Relaxed point defects in Mn10AlSi9N20 (I-4)

Each is one defect in a periodic cell, named by the atoms that it adds and removes. Nearby atoms may have rearranged, and its site needn't be the most stable one. Unless it was free, the lattice is the bulk crystal's, which may come from another functional.

One N vacancy (Al2Mn20N39Si18, net moment 0.3 μB), relaxed in r2SCAN:
79
Lattice="10.1501 0 -8.2224 -15.2251 -5.075 4.1112 -15.2251 5.075 4.1112" pbc="T T T"
Si 5.077 -0.008 -6.171
N 0.369 -1.79 -5.133
N 3.684 -0.242 -5.142
N -0.386 1.799 -5.134
Si -3.049 -1.027 -4.106
Mn -0.003 0.004 -4.127
Mn -4.085 2.027 -4.127
N -7.838 -2.427 -3.125
N -4.297 -1.685 -3.072
N -1.789 -0.361 -3.096
N -8.369 0.362 -3.086
N 1.78 0.368 -3.099
N -5.848 1.636 -3.071
N -2.325 2.445 -3.104
N -6.39 4.423 -2.999
Si -4.031 -3.086 -2.05
Mn -11.157 -2.032 -2.058
Si -8.12 -1.052 -2.076
Mn -5.072 -0.017 -2.057
Si -12.18 1.037 -2.077
Si -2.039 1.048 -2.08
Mn -9.144 2.018 -2.053
Mn -7.106 -4.067 -2.049
Si -6.114 3.025 -2.032
N -9.499 -1.357 -1.099
N -6.72 -0.783 -1.052
N -10.804 1.343 -1.098
N -8.758 -4.848 -1.027
N -5.44 -3.311 -1.031
N -12.804 -2.764 -0.99
N -13.576 0.768 -1.045
N -3.423 0.76 -1.048
N -7.492 2.755 -0.993
Si -12.175 -4.055 0.004
Mn -9.158 -3.052 -0.014
Si -16.256 -2.017 -0.002
Si -6.094 -2.034 -0.011
Mn -13.193 -0.995 0.015
Mn -3.03 -1.004 0.013
Al -10.156 -0.009 0.006
Al -0.02 0.008 -0.017
Mn -7.114 0.979 0.022
Si -14.205 2.023 -0.008
Si -4.047 2.015 -0.008
Mn -11.146 3.037 -0.014
Si -8.122 4.045 0.008
Mn -17.319 0.994 0.059
N -7.381 -2.661 0.988
N -14.989 -1.394 1.023
N -4.828 -1.399 1.018
N -15.487 1.385 1.014
N -5.31 1.384 1.02
N -12.924 2.652 1.005
N -9.38 3.422 1.047
N -10.922 -3.436 1.051
N -11.508 -0.663 1.112
N -8.809 0.647 1.113
Mn -18.315 -0.974 2.038
Si -15.236 -0.007 2.047
Mn -16.231 3.055 2.047
Si -13.193 4.043 2.033
Mn -14.21 -3.053 2.053
Si -11.192 -2.045 2.08
Mn -8.122 -1.015 2.054
Mn -12.185 1.003 2.06
Si -9.111 2.033 2.082
N -15.878 -3.717 3.011
N -14.567 3.742 3.025
N -12.57 -2.332 3.138
N -19.917 -1.792 3.078
N -16.651 -0.245 3.055
N -13.855 0.226 3.09
N -17.878 2.287 3.102
Mn -16.218 -2.031 4.105
Mn -20.297 -0.013 4.1
Si -17.258 1.008 4.121
N -22.079 -0.376 5.13
Mn -25.371 -0.008 6.163
N -27.046 -0.738 7.208
